Relaxed crystal structures

Sc2PBr2 (P-3m1), relaxed in r2SCAN+rVV10:
{"group": "P-3m1", "cell": {"a": 3.756, "c": 9.51}, "sites": [["Sc", "2d", "1/3", "2/3", 0.1495], ["P", "1a", 0, 0, 0], ["Br", "2d", "1/3", "2/3", 0.6695]]}

Sr2LaN2 (P-3m1), relaxed in r2SCAN+rVV10:
{"group": "P-3m1", "cell": {"a": 3.779, "c": 10.003}, "sites": [["N", "2d", "1/3", "2/3", 0.1508], ["La", "1a", 0, 0, 0], ["Sr", "2d", "1/3", "2/3", 0.7113]]}

Sr2YN2 (P-3m1), relaxed in r2SCAN+rVV10:
{"group": "P-3m1", "cell": {"a": 3.618, "c": 9.798}, "sites": [["N", "2d", "1/3", "2/3", 0.1407], ["Y", "1a", 0, 0, 0], ["Sr", "2d", "1/3", "2/3", 0.7153]]}

Sr2AcN2 (P-3m1), relaxed in r2SCAN+rVV10:
{"group": "P-3m1", "cell": {"a": 3.862, "c": 10.146}, "sites": [["N", "2d", "1/3", "2/3", 0.1571], ["Ac", "1a", 0, 0, 0], ["Sr", "2d", "1/3", "2/3", 0.7084]]}

Ba2AcN2 (P-3m1), relaxed in r2SCAN+rVV10:
{"group": "P-3m1", "cell": {"a": 3.921, "c": 10.81}, "sites": [["N", "2d", "1/3", "2/3", 0.1458], ["Ac", "1a", 0, 0, 0], ["Ba", "2d", "1/3", "2/3", 0.7151]]}
